Relaxed structures: C2/c Pd5B2(201) on R3c ZnSnO3(11-20)

2 cells of Pd5B2(201) on 2 of ZnSnO3(11-20), with [11-2] along [1-100]; the film is strained by +0.3% and −4.3% in the plane and +2.9% along its normal. The learned potential PET-MAD placed the film on the substrate, for up to three pairs of terminations. DFT then relaxed up to 6 Å on each side of the interface, with the rest of the substrate held and the rest of the film rigid, and the same atoms of each slab alone.

The strained slab of C2/c Pd5B2(201) alone (24 B and 60 Pd atoms), relaxed in r2SCAN+rVV10:
84
Lattice="-4.9836 7.6424 0 -6.1518 -7.6424 0 0 0 25.6" pbc="T T F"
Pd -9.249 1.107 7.172
Pd -6.173 4.928 7.172
Pd -5.41 -4.154 7.962
Pd -2.335 -0.333 7.962
Pd -7.506 -2.332 8.226
B -8.727 -0.643 8.197
Pd -4.43 1.49 8.226
B -5.651 3.178 8.197
Pd -4.901 -1.341 8.271
Pd -1.825 2.481 8.271
B -6.095 -6.072 8.377
B -3.02 -2.251 8.377
Pd -7.73 3.14 8.416
Pd -4.654 6.961 8.416
Pd -7.068 0.492 8.786
Pd -3.992 4.313 8.786
B -8.315 -3.493 9.806
B -5.239 0.328 9.806
Pd -9.505 1.463 9.874
Pd -6.429 5.284 9.874
Pd -4.064 -3.073 10.282
Pd -8.864 -1.319 10.293
Pd -0.988 0.748 10.282
Pd -5.787 2.502 10.293
Pd -6.516 -4.185 10.454
Pd -3.441 -0.363 10.454
B -8.002 2.764 10.605
B -4.926 6.585 10.605
Pd -6.167 -1.284 10.884
Pd -3.091 2.537 10.884
Pd -7.494 1.009 11.789
Pd -4.418 4.83 11.789
B -5.732 -3.054 12.126
B -2.656 0.767 12.126
Pd -10.194 0.029 12.248
Pd -7.118 3.85 12.248
Pd -4.624 -4.84 12.392
Pd -7.874 -2.927 12.376
Pd -1.548 -1.019 12.392
Pd -4.798 0.895 12.376
B -8.326 -0.819 12.485
B -5.25 3.002 12.486
Pd -7.225 -5.674 12.867
Pd -4.149 -1.853 12.867
Pd -6.554 -0.887 13.704
Pd -3.479 2.935 13.704
B -5.555 -5.696 14.221
B -2.479 -1.875 14.221
Pd -8.604 1.089 14.319
Pd -5.528 4.91 14.319
Pd -6.048 -3.579 14.352
Pd -9.11 -1.682 14.39
Pd -2.972 0.242 14.352
Pd -6.035 2.139 14.39
B -8.153 -3.534 14.685
B -5.078 0.287 14.685
Pd -3.205 -3.751 14.81
Pd -0.129 0.071 14.81
Pd -4.588 -1.581 15.782
Pd -1.513 2.24 15.782
B -7.716 2.07 15.991
B -4.64 5.891 15.991
Pd -6.83 0.161 16.187
Pd -3.754 3.983 16.187
Pd -4.892 -5.19 16.299
Pd -1.816 -1.369 16.299
Pd -7.479 -2.559 16.561
Pd -4.403 1.262 16.561
B -5.516 -3.045 17.036
Pd -9.535 -0.441 17.022
B -2.44 0.776 17.036
Pd -6.459 3.38 17.022
B -7.688 -0.739 17.838
B -4.612 3.082 17.838
B -5.134 -6.125 18.153
Pd -3.77 -3.396 18.163
B -2.058 -2.303 18.153
Pd -0.694 0.425 18.163
Pd -8.072 1.438 18.233
Pd -4.996 5.259 18.233
Pd -6.312 -4.432 18.442
Pd -5.861 -1.416 18.38
Pd -3.236 -0.611 18.442
Pd -2.785 2.405 18.38
